Relaxed structures from a DFT study of the asymmetric 40.5° grain boundary (5 -14 3)/(-5 -13 6) (Σ23) in fcc Rh

They can include metastable forms and reference structures, such as a clean host or a free molecule. Learned potentials proposed many of the starting structures, and made any amorphous part.

A form of the boundary (Rh239), relaxed in r2SCAN:
239
Lattice="10.4084 0 -0.0101 -3.4695 10.5234 0.0088 -1.0717 -0.8854 30.6609" pbc="T T T"
Rh 5.721 5.836 0.07
Rh -0.172 6.988 0.201
Rh 4.335 8.124 0.319
Rh -1.558 9.267 0.426
Rh 2.952 10.402 0.585
Rh 0.514 1.03 0.685
Rh 5.032 2.154 0.818
Rh -0.862 3.315 0.95
Rh 3.639 4.457 1.039
Rh 8.16 5.596 1.185
Rh 2.256 6.762 1.332
Rh 6.763 7.896 1.423
Rh 0.869 9.05 1.575
Rh 5.375 10.175 1.714
Rh 2.94 0.786 1.824
Rh 7.467 1.947 1.944
Rh 1.555 3.073 2.08
Rh 6.079 4.215 2.16
Rh 0.199 5.39 2.287
Rh 4.677 6.525 2.439
Rh -1.208 7.689 2.556
Rh 3.309 8.819 2.738
Rh -2.609 9.952 2.806
Rh 5.375 0.58 2.966
Rh -0.528 1.706 3.101
Rh 3.986 2.85 3.153
Rh 8.504 3.996 3.311
Rh 2.637 5.144 3.421
Rh 7.118 6.296 3.512
Rh 1.235 7.495 3.717
Rh 5.747 8.584 3.813
Rh -0.174 9.73 4.003
Rh 7.802 0.402 4.11
Rh 1.893 1.448 4.208
Rh 6.418 2.64 4.349
Rh 0.493 3.752 4.436
Rh 5.062 4.863 4.486
Rh -0.854 6.051 4.605
Rh 3.626 7.172 4.925
Rh -2.27 8.358 4.927
Rh 2.272 9.561 5.138
Rh -0.216 0.114 5.27
Rh 4.355 1.362 5.308
Rh 8.806 2.452 5.546
Rh 2.881 3.467 5.538
Rh 7.477 4.714 5.635
Rh 1.495 5.789 5.624
Rh 6.059 6.873 5.883
Rh 4.658 9.33 6.09
Rh 0.305 8.215 6.22
Rh 2.127 -0.158 6.382
Rh 0.805 2.231 6.516
Rh 6.847 1.162 6.671
Rh 4.192 5.082 6.809
Rh -1.76 6.789 6.818
Rh -0.451 4.492 6.984
Rh 4.563 0.003 7.343
Rh 6.966 8.697 7.399
Rh 4.231 7.414 7.696
Rh 4.992 2.756 7.914
Rh 7.462 3.807 7.914
Rh 1.856 6.248 7.878
Rh 2.621 1.637 8.221
Rh 0.166 0.52 8.329
Rh 4.66 9.945 8.496
Rh 2.218 8.701 8.631
Rh -0.248 7.562 8.72
Rh 2.942 4.144 9.023
Rh 5.414 5.263 8.98
Rh 7.72 6.411 8.974
Rh 0.475 3.073 9.051
Rh 8.49 1.873 9.26
Rh 6.035 0.718 9.383
Rh 0.102 10.056 9.61
Rh -2.275 8.964 9.705
Rh 5.703 7.816 9.843
Rh 3.292 6.641 10.01
Rh -1.586 4.372 10.132
Rh 0.82 5.509 10.082
Rh 6.395 3.212 10.275
Rh 3.972 2.085 10.406
Rh 1.528 0.955 10.567
Rh 9.514 -0.186 10.693
Rh 3.625 9.174 10.827
Rh 1.186 8.026 10.982
Rh -1.249 6.882 11.115
Rh 4.315 4.58 11.337
Rh 6.724 5.728 11.262
Rh 1.862 3.463 11.403
Rh -0.553 2.321 11.523
Rh 7.423 1.171 11.668
Rh 5 0.023 11.821
Rh -0.903 9.4 11.98
Rh 7.086 8.259 12.091
Rh 4.659 7.118 12.232
Rh 2.22 5.958 12.344
Rh -0.21 4.816 12.447
Rh 7.772 3.675 12.548
Rh 5.346 2.531 12.693
Rh 2.917 1.399 12.795
Rh 0.492 0.254 12.941
Rh 5.002 9.636 13.074
Rh 2.577 8.489 13.219
Rh 0.143 7.346 13.329
Rh -2.278 6.194 13.481
Rh 5.681 5.046 13.592
Rh 3.257 3.901 13.688
Rh 0.833 2.768 13.801
Rh 8.825 1.626 13.93
Rh 6.387 0.483 14.051
Rh 0.49 9.86 14.213
Rh -1.942 8.718 14.359
Rh 6.045 7.575 14.466
Rh 3.606 6.428 14.58
Rh 1.181 5.284 14.71
Rh -1.246 4.138 14.824
Rh 6.74 2.998 14.933
Rh 4.306 1.852 15.067
Rh 1.878 0.713 15.195
Rh 9.858 -0.435 15.32
Rh 3.959 8.941 15.465
Rh 1.531 7.802 15.593
Rh -0.903 6.656 15.728
Rh 7.084 5.516 15.836
Rh 4.656 4.37 15.951
Rh 2.232 3.226 16.081
Rh -0.207 2.079 16.194
Rh 7.78 0.936 16.301
Rh 5.348 -0.206 16.447
Rh -0.55 9.171 16.61
Rh -2.988 8.027 16.73
Rh 5.005 6.886 16.859
Rh 2.58 5.753 16.972
Rh 0.157 4.608 17.068
Rh 8.115 3.46 17.179
Rh 5.695 2.308 17.332
Rh 3.26 1.165 17.441
Rh 0.836 0.018 17.586
Rh 5.345 9.4 17.719
Rh 2.92 8.255 17.865
Rh 0.491 7.123 17.967
Rh -1.934 5.979 18.112
Rh 6.047 4.838 18.214
Rh 3.618 3.696 18.316
Rh 1.179 2.535 18.429
Rh -1.249 1.395 18.569
Rh 6.741 0.254 18.68
Rh 0.838 9.631 18.839
Rh -1.585 8.483 18.993
Rh 6.39 7.333 19.137
Rh 1.522 5.073 19.323
Rh 3.976 6.191 19.258
Rh -0.886 3.926 19.398
Rh 7.086 2.772 19.546
Rh 4.652 1.628 19.678
Rh 2.213 0.479 19.833
Rh -3.676 9.84 19.968
Rh 4.31 8.699 20.093
Rh 1.866 7.569 20.255
Rh -0.558 6.442 20.386
Rh 7.423 5.282 20.528
Rh 2.545 3.013 20.65
Rh 5.017 4.145 20.579
Rh 0.135 1.838 20.817
Rh 8.112 0.69 20.955
Rh 5.736 -0.402 21.051
Rh -0.198 8.936 21.277
Rh -2.652 7.781 21.4
Rh 2.896 5.51 21.637
Rh 5.362 6.581 21.609
Rh -1.882 3.243 21.687
Rh 0.424 4.391 21.68
Rh 6.086 2.092 21.94
Rh 3.62 0.953 22.029
Rh 1.177 -0.292 22.164
Rh 5.671 9.134 22.331
Rh 3.217 8.017 22.44
Rh -1.625 5.847 22.746
Rh 0.845 6.898 22.746
Rh 3.981 3.406 22.782
Rh 1.607 2.24 22.965
Rh -1.128 0.957 23.261
Rh 1.274 9.651 23.317
Rh 6.289 5.162 23.677
Rh 7.598 2.865 23.842
Rh 1.646 4.572 23.851
Rh -1.009 8.492 23.989
Rh 5.032 7.423 24.145
Rh 3.71 9.811 24.279
Rh 5.532 1.439 24.44
Rh 1.179 0.324 24.57
Rh -0.221 2.781 24.778
Rh 4.343 3.865 25.036
Rh -1.639 4.94 25.026
Rh 2.956 6.187 25.122
Rh -2.969 7.202 25.114
Rh 1.482 8.292 25.352
Rh 6.054 9.54 25.39
Rh 3.566 0.093 25.522
Rh 8.108 1.296 25.734
Rh 2.211 2.482 25.735
Rh 6.691 3.603 26.055
Rh 0.776 4.791 26.174
Rh 5.345 5.902 26.225
Rh -0.581 7.014 26.312
Rh 3.945 8.206 26.452
Rh -1.964 9.252 26.551
Rh 6.012 -0.077 26.657
Rh 0.09 1.07 26.847
Rh 4.603 2.159 26.944
Rh -1.28 3.358 27.148
Rh 3.201 4.51 27.239
Rh -2.666 5.658 27.349
Rh 1.852 6.804 27.507
Rh 6.366 7.948 27.559
Rh 0.463 9.074 27.695
Rh 8.447 -0.298 27.854
Rh 2.528 0.835 27.922
Rh 7.045 1.965 28.104
Rh 1.161 3.129 28.221
Rh 5.639 4.264 28.373
Rh -0.242 5.439 28.5
Rh 4.282 6.581 28.581
Rh -1.629 7.707 28.717
Rh 2.897 8.867 28.836
Rh 0.463 -0.521 28.947
Rh 4.968 0.604 29.085
Rh -0.925 1.758 29.237
Rh 3.582 2.892 29.328
Rh -2.322 4.058 29.475
Rh 2.198 5.197 29.622
Rh 6.7 6.339 29.711
Rh 0.805 7.5 29.842
Rh 5.323 8.624 29.975
Rh 2.886 -0.748 30.075
Rh 7.395 0.387 30.234
Rh 1.502 1.53 30.341
Rh 6.009 2.666 30.459
Rh 0.116 3.818 30.59
